Relaxed point defects in V2Te2O9 (Fdd2)

Each is one defect in a periodic cell, named by the atoms that it adds and removes. Nearby atoms may have rearranged, and its site needn't be the most stable one. Unless it was free, the lattice is the bulk crystal's, which may come from another functional.

Mn in place of one V atom (MnO72Te16V15, charge +2), loosely relaxed in r2SCAN:
104
Lattice="6.8204 0 7.1912 10.2306 0 -3.5956 3.4102 14.123 0" pbc="T T T"
O 11.675 10.083 -3.128
O 11.225 12.775 -2.834
O 13.66 14.11 -2.601
O 13.595 11.359 -2.158
O 9.968 5.373 -2.112
Te 8.98 1.294 -2.013
O 10.249 2.673 -1.959
V 11.579 11.539 -1.843
V 12.226 2.514 -1.672
O 7.086 3.084 -1.339
O 9.96 11.051 -1.331
O 7.565 5.766 -1.047
O 5.162 7.089 -1.045
O 9.502 8.358 -1.019
O 11.887 7.008 -0.871
O 5.15 4.382 -0.454
Te 3.903 5.784 -0.489
O 4.986 1.584 -0.395
O 11.884 9.758 -0.39
O 11.912 4.347 -0.311
Te 10.627 5.689 -0.285
Te 6.406 8.432 -0.343
Te 13.161 8.391 -0.336
O 5.09 9.763 -0.334
O 12.07 12.529 -0.331
O 5.203 12.552 -0.318
O 11.902 1.443 -0.249
V 7.185 4.526 -0.075
V 9.862 9.609 -0.05
V 14.021 4.542 -0.002
V 3.066 9.575 -0.024
O 8.8 4.056 0.479
O 8.245 10.084 0.478
O 15.093 10.082 0.508
O 9.256 1.364 0.68
O 1.815 4.107 0.665
O 2.387 1.443 0.774
O 7.768 12.783 0.778
O 14.651 12.783 0.78
O 10.233 14.12 0.807
O 17.158 14.113 1.025
Te 5.589 1.352 1.366
O 6.868 2.723 1.373
O 6.648 5.497 1.434
O 10.168 11.401 1.41
Te 11.461 12.752 1.427
O 13.491 5.489 1.528
O 3.528 8.583 1.495
O 10.407 8.65 1.468
O 17.024 11.369 1.452
Te 4.67 12.704 1.476
Te 12.413 1.232 1.558
O 13.661 2.658 1.555
V 8.876 2.557 1.72
V 14.995 11.541 1.771
V 8.149 11.55 1.763
V 15.57 2.598 1.886
O 10.489 3.019 2.266
O 3.605 3.124 2.348
O 10.911 5.657 2.347
O 6.549 11.029 2.288
O 13.384 11.048 2.289
O 8.56 7.057 2.549
O 4.157 5.785 2.626
O 6.109 8.336 2.606
O 12.959 8.328 2.624
O 15.448 7.052 2.655
O 8.402 1.535 3.206
O 8.547 4.334 3.178
Te 7.306 5.747 3.166
Te 9.782 8.414 3.214
O 8.494 9.77 3.217
O 15.328 9.794 3.229
O 15.399 4.399 3.289
Te 14.12 5.814 3.259
Te 16.648 8.474 3.266
O 8.633 12.538 3.27
O 15.476 12.552 3.28
O 15.31 1.618 3.384
V 10.578 4.501 3.459
Mn 17.39 4.554 3.64
V 6.466 9.593 3.57
V 13.292 9.608 3.572
O 12.177 4.083 4.043
O 11.689 10.083 4.095
O 5.355 4.041 4.187
O 12.673 1.424 4.266
O 11.192 12.775 4.373
O 10.253 0.014 4.46
O 5.913 1.453 4.502
Te 9.011 1.361 4.979
O 10.262 2.758 4.974
O 10.066 5.559 4.952
O 13.597 11.415 5.036
O 7.009 8.634 5.09
O 13.839 8.68 5.1
Te 8.14 12.667 5.081
Te 14.903 12.754 5.054
V 12.298 2.618 5.307
V 11.579 11.552 5.366
O 9.979 11.004 5.873
O 7.038 3.254 6.09
O 9.527 8.312 6.208
O 7.528 5.792 6.329

Mn in place of one V atom (MnO72Te16V15, atomic moments summing to 2 μB), loosely relaxed in r2SCAN:
104
Lattice="6.8204 0 7.1912 10.2306 0 -3.5956 3.4102 14.123 0" pbc="T T T"
O 11.682 10.13 -3.077
O 10.249 0.034 -2.752
O 11.215 12.824 -2.798
Te 8.978 1.365 -2.191
O 10.248 2.759 -2.206
O 13.611 11.444 -2.157
O 10.11 5.542 -2.135
V 12.321 2.605 -1.891
V 11.589 11.589 -1.813
O 7.071 3.069 -1.302
O 9.985 11.089 -1.279
O 7.532 5.747 -1.001
O 11.959 7.092 -0.951
O 9.53 8.406 -1.036
O 5.071 7.035 -0.939
O 11.795 1.6 -0.372
Te 10.704 5.743 -0.386
Te 6.335 8.365 -0.351
O 5.083 9.762 -0.363
O 5.012 1.533 -0.34
O 5.119 4.327 -0.344
O 11.983 4.373 -0.33
Te 3.826 5.68 -0.311
Te 13.201 8.429 -0.338
O 11.917 9.795 -0.338
O 5.254 12.561 -0.33
O 12.082 12.567 -0.303
V 7.166 4.502 -0.024
V 13.981 4.513 -0.009
V 3.055 9.63 -0.02
V 9.89 9.626 -0.025
O 1.944 4.01 0.483
O 8.766 4.028 0.514
O 8.282 10.101 0.512
O 15.104 10.112 0.523
O 2.465 1.344 0.745
O 13.635 0.001 0.816
O 9.268 1.358 0.776
O 7.809 12.775 0.777
O 14.62 12.794 0.792
O 10.242 14.117 0.893
Te 5.569 1.342 1.44
Te 12.385 1.359 1.384
O 6.852 2.706 1.444
O 13.686 2.707 1.401
O 17.026 11.42 1.45
Te 4.671 12.801 1.431
O 6.641 5.479 1.488
O 13.514 5.468 1.542
O 10.379 8.61 1.476
O 3.571 8.669 1.5
O 10.214 11.399 1.454
Te 11.491 12.768 1.466
V 15.721 2.549 1.727
V 8.879 2.573 1.78
V 8.176 11.547 1.773
V 15.001 11.566 1.781
O 3.683 3.098 2.267
O 10.48 3.095 2.314
O 6.572 11.065 2.312
O 13.404 11.053 2.32
O 4.129 5.772 2.638
O 10.921 5.781 2.641
O 8.498 7.056 2.632
O 6.093 8.383 2.602
O 12.957 8.359 2.584
O 15.436 7.004 2.686
O 15.206 1.557 3.241
O 8.528 4.352 3.238
Te 7.242 5.717 3.249
Te 9.766 8.376 3.23
O 8.5 9.76 3.238
O 8.41 1.568 3.281
O 15.373 4.306 3.284
Te 14.125 5.724 3.286
Te 16.646 8.413 3.275
O 15.334 9.748 3.267
O 8.676 12.546 3.28
O 15.492 12.545 3.293
Mn 17.287 4.378 3.626
V 10.554 4.52 3.595
V 6.477 9.616 3.581
V 13.307 9.595 3.579
O 5.374 4.011 4.096
O 12.161 4.055 4.134
O 11.7 10.084 4.105
O 5.866 1.314 4.339
O 12.66 1.37 4.332
O 11.229 12.758 4.35
O 13.644 14.116 4.475
Te 8.068 12.795 5.031
Te 8.979 1.343 5.057
O 10.263 2.704 5.05
O 9.987 5.463 5.138
O 6.978 8.632 5.095
O 13.781 8.596 5.091
O 13.624 11.393 5.052
Te 14.893 12.77 5.056
V 12.282 2.567 5.361
V 11.591 11.541 5.36
O 7.093 3.035 5.867
O 9.98 11.066 5.894
O 7.426 5.633 6.168
O 9.49 8.387 6.205

Mn in place of one V atom (MnO72Te16V15, charge -2, atomic moments summing to 3.8 μB), loosely relaxed in r2SCAN:
104
Lattice="6.8204 0 7.1912 10.2306 0 -3.5956 3.4102 14.123 0" pbc="T T T"
O 11.693 10.193 -3.019
O 10.248 0.059 -2.774
O 11.233 12.886 -2.663
O 10.205 5.582 -2.362
Te 8.968 1.43 -2.29
O 10.286 2.812 -2.344
O 13.731 8.659 -2.082
O 13.633 11.475 -2.09
V 11.596 11.604 -1.737
O 7.098 3.11 -1.345
O 10.003 11.113 -1.195
O 9.474 8.453 -1.064
O 7.525 5.844 -0.882
O 11.883 7.077 -0.929
O 5.01 7.065 -0.812
O 11.799 1.616 -0.475
O 11.939 4.35 -0.48
Te 10.61 5.673 -0.541
O 5.047 1.53 -0.394
O 5.139 4.336 -0.308
Te 3.778 5.627 -0.275
Te 6.315 8.349 -0.321
Te 13.166 8.359 -0.323
O 5.07 9.766 -0.309
O 11.88 9.724 -0.249
O 12.149 12.49 -0.189
O 5.323 12.551 -0.225
V 13.926 4.528 -0.109
V 9.866 9.593 0.024
V 3.048 9.671 0.009
V 7.125 4.612 0.136
O 2.045 3.976 0.311
O 8.783 3.981 0.506
O 8.268 10.152 0.536
O 15.082 10.171 0.546
O 13.619 0.001 0.738
O 2.497 1.293 0.676
O 9.298 1.311 0.729
O 7.854 12.821 0.838
O 14.642 12.858 0.88
O 10.255 14.083 0.874
Te 12.376 1.387 1.284
O 13.702 2.712 1.275
Te 5.564 1.328 1.395
O 6.866 2.671 1.406
O 13.465 5.472 1.531
O 10.166 8.486 1.487
O 17.114 8.639 1.503
O 10.225 11.367 1.523
O 17.036 11.443 1.466
Te 11.484 12.764 1.537
Te 4.663 12.859 1.496
V 2.167 2.611 1.58
O 6.76 5.425 1.593
V 8.89 2.547 1.703
V 8.189 11.561 1.805
V 15.007 11.585 1.819
O 3.75 3.049 2.137
O 10.467 3.061 2.293
O 6.576 11.135 2.356
O 13.406 11.12 2.381
O 10.83 5.727 2.572
O 4.135 5.807 2.561
O 6.06 8.482 2.553
O 12.843 8.463 2.564
O 15.298 7.055 2.682
O 15.217 1.537 3.138
O 8.425 1.518 3.23
O 15.391 4.255 3.17
O 8.425 7.022 3.169
Te 14.098 5.624 3.258
Te 9.724 8.361 3.33
Te 16.556 8.366 3.267
O 15.285 9.743 3.298
O 8.466 9.767 3.292
O 8.738 12.528 3.333
O 8.503 4.279 3.407
O 15.577 12.496 3.352
Mn 17.328 4.294 3.458
V 10.529 4.492 3.583
V 13.272 9.63 3.607
V 6.456 9.653 3.592
Te 7.168 5.56 3.739
O 5.49 3.954 4.024
O 12.192 4.029 4.044
O 5.851 1.239 4.23
O 11.7 10.186 4.166
O 12.742 1.357 4.304
O 13.709 14.114 4.408
O 11.269 12.85 4.473
Te 9.02 1.341 4.995
O 10.299 2.706 4.997
Te 8.056 12.84 5.04
O 10.152 5.482 5.111
O 13.693 8.58 5.088
O 13.653 11.429 5.117
Te 14.933 12.8 5.084
V 5.521 2.54 5.164
V 12.371 2.583 5.31
V 11.62 11.595 5.441
O 7.144 2.914 5.778
O 7.464 5.525 5.789
O 10.001 11.145 5.977
O 9.451 8.488 6.172

Mn in place of one V atom (MnO72Te16V15, charge -1, atomic moments summing to 2.9 μB), loosely relaxed in r2SCAN:
104
Lattice="6.8204 0 7.1912 10.2306 0 -3.5956 3.4102 14.123 0" pbc="T T T"
O 11.684 10.2 -3.039
O 10.279 0.057 -2.733
O 11.243 12.899 -2.662
O 10.287 2.801 -2.336
O 10.2 5.572 -2.333
Te 8.998 1.409 -2.241
O 13.723 8.653 -2.101
O 13.635 11.463 -2.097
V 12.367 2.621 -1.986
V 11.595 11.605 -1.746
O 7.118 3.117 -1.339
O 9.993 11.124 -1.214
O 9.463 8.456 -1.067
O 7.527 5.839 -0.869
O 11.899 7.085 -0.936
O 5.014 7.073 -0.812
O 11.789 1.617 -0.452
Te 10.633 5.687 -0.521
O 5.06 1.523 -0.423
O 11.967 4.364 -0.431
O 5.155 4.339 -0.31
Te 3.796 5.628 -0.308
Te 6.317 8.37 -0.323
Te 13.161 8.393 -0.334
O 11.868 9.747 -0.275
O 5.067 9.778 -0.32
O 12.153 12.486 -0.194
O 5.327 12.553 -0.223
V 13.95 4.515 -0.032
V 9.852 9.607 0.01
V 3.04 9.678 -0.005
V 7.131 4.606 0.146
O 2.023 3.967 0.325
O 8.786 3.988 0.515
O 8.257 10.166 0.524
O 15.066 10.159 0.52
O 2.536 1.319 0.718
O 9.297 1.31 0.722
O 7.855 12.84 0.849
O 17.029 14.104 0.759
O 14.643 12.844 0.874
O 10.268 14.082 0.853
Te 12.351 1.343 1.309
O 13.669 2.679 1.346
Te 5.581 1.313 1.358
O 6.872 2.668 1.403
O 13.459 5.423 1.525
O 10.173 8.509 1.479
O 17.09 8.596 1.471
O 10.22 11.372 1.514
O 17.026 11.403 1.456
Te 4.683 12.829 1.512
Te 11.492 12.754 1.532
O 6.757 5.419 1.626
V 8.896 2.542 1.703
V 15.696 2.492 1.652
V 8.186 11.571 1.805
V 14.996 11.566 1.812
O 3.702 3.116 2.222
O 10.482 3.052 2.277
O 6.571 11.137 2.346
O 13.388 11.116 2.364
O 10.861 5.721 2.548
O 6.057 8.478 2.527
O 4.112 5.792 2.644
O 12.815 8.456 2.559
O 15.265 7.022 2.679
O 8.448 7.024 3.121
O 8.425 1.527 3.236
O 15.244 1.492 3.17
O 15.364 4.259 3.184
Te 16.535 8.339 3.239
Te 14.071 5.609 3.292
Te 9.738 8.398 3.32
O 15.269 9.723 3.264
O 8.462 9.773 3.288
O 8.735 12.52 3.344
O 15.582 12.473 3.342
O 8.542 4.289 3.392
Mn 17.33 4.321 3.454
V 10.565 4.485 3.557
V 6.444 9.645 3.577
V 13.253 9.624 3.598
Te 7.239 5.6 3.689
O 12.235 4.034 4.021
O 5.354 3.998 4.068
O 5.812 1.28 4.229
O 11.684 10.192 4.154
O 12.779 1.364 4.285
O 13.734 14.12 4.385
O 11.278 12.874 4.481
Te 9.066 1.344 4.983
O 10.338 2.715 4.97
O 10.174 5.49 5.081
O 13.683 8.58 5.077
O 13.649 11.43 5.1
Te 8.044 12.802 5.053
Te 14.945 12.786 5.074
V 12.398 2.585 5.292
V 11.62 11.611 5.441
O 7.087 2.953 5.758
O 7.479 5.552 5.813
O 9.999 11.159 5.966
O 9.448 8.502 6.144

Mn in place of one V atom (MnO72Te16V15, charge +1, atomic moments summing to 1 μB), loosely relaxed in r2SCAN:
104
Lattice="6.8204 0 7.1912 10.2306 0 -3.5956 3.4102 14.123 0" pbc="T T T"
O 11.675 10.094 -3.112
O 11.217 12.781 -2.832
O 10.244 -0.001 -2.675
O 13.599 11.389 -2.155
Te 8.979 1.327 -2.099
O 10.243 2.702 -2.069
O 10.007 5.399 -2.108
V 12.263 2.577 -1.808
V 11.581 11.554 -1.834
O 7.091 3.08 -1.327
O 9.968 11.061 -1.314
O 7.542 5.764 -1.025
O 11.909 7.036 -0.989
O 5.113 7.059 -0.989
O 9.503 8.381 -1.037
O 5.012 1.561 -0.367
O 5.144 4.349 -0.397
Te 3.875 5.727 -0.388
Te 13.162 8.383 -0.368
O 5.083 9.76 -0.357
O 11.896 9.763 -0.386
O 11.874 1.536 -0.321
O 11.957 4.351 -0.282
Te 10.677 5.7 -0.349
Te 6.37 8.398 -0.35
O 5.227 12.546 -0.32
O 12.064 12.546 -0.325
V 7.183 4.512 -0.057
V 14.012 4.524 -0.011
V 3.061 9.596 -0.034
V 9.868 9.613 -0.046
O 8.79 4.053 0.492
O 8.26 10.087 0.494
O 15.095 10.087 0.52
O 1.836 4.073 0.568
O 2.427 1.403 0.742
O 9.275 1.374 0.713
O 7.783 12.771 0.779
O 14.63 12.778 0.768
O 13.702 0.005 0.922
O 10.236 14.119 0.858
Te 5.586 1.357 1.408
O 6.873 2.719 1.405
O 10.187 11.398 1.426
Te 11.473 12.755 1.443
Te 12.42 1.325 1.46
O 13.706 2.704 1.461
O 6.633 5.485 1.458
O 13.519 5.494 1.535
O 3.56 8.619 1.483
O 10.401 8.632 1.46
O 17.019 11.397 1.453
Te 4.664 12.743 1.459
V 8.892 2.571 1.743
V 15.672 2.587 1.821
V 8.159 11.543 1.771
V 14.99 11.553 1.771
O 3.64 3.136 2.276
O 10.495 3.073 2.282
O 6.554 11.04 2.301
O 13.384 11.051 2.299
O 10.936 5.746 2.538
O 4.132 5.785 2.631
O 8.532 7.057 2.558
O 6.1 8.345 2.616
O 12.954 8.346 2.607
O 15.435 7.065 2.679
O 8.431 1.549 3.231
O 8.544 4.346 3.209
Te 7.285 5.736 3.189
Te 9.776 8.387 3.208
O 8.497 9.757 3.22
O 15.255 1.591 3.307
O 15.43 4.385 3.252
Te 14.132 5.794 3.265
Te 16.648 8.48 3.283
O 15.327 9.799 3.253
O 8.651 12.534 3.276
O 15.469 12.559 3.277
V 10.578 4.515 3.535
Mn 17.332 4.548 3.567
V 6.466 9.6 3.577
V 13.288 9.61 3.574
O 5.381 4.039 4.128
O 12.183 4.068 4.094
O 11.685 10.086 4.097
O 12.674 1.393 4.3
O 5.927 1.408 4.422
O 11.205 12.775 4.369
O 10.245 0 4.482
Te 9.001 1.353 5.013
O 10.275 2.726 5.01
O 13.603 11.402 5.039
O 10.026 5.496 5.065
O 13.805 8.638 5.091
O 6.998 8.652 5.105
Te 8.103 12.727 5.06
Te 14.899 12.755 5.052
V 12.299 2.591 5.329
V 11.582 11.551 5.364
O 9.975 11.035 5.882
O 7.08 3.144 6.019
O 9.506 8.344 6.197
O 7.501 5.769 6.252
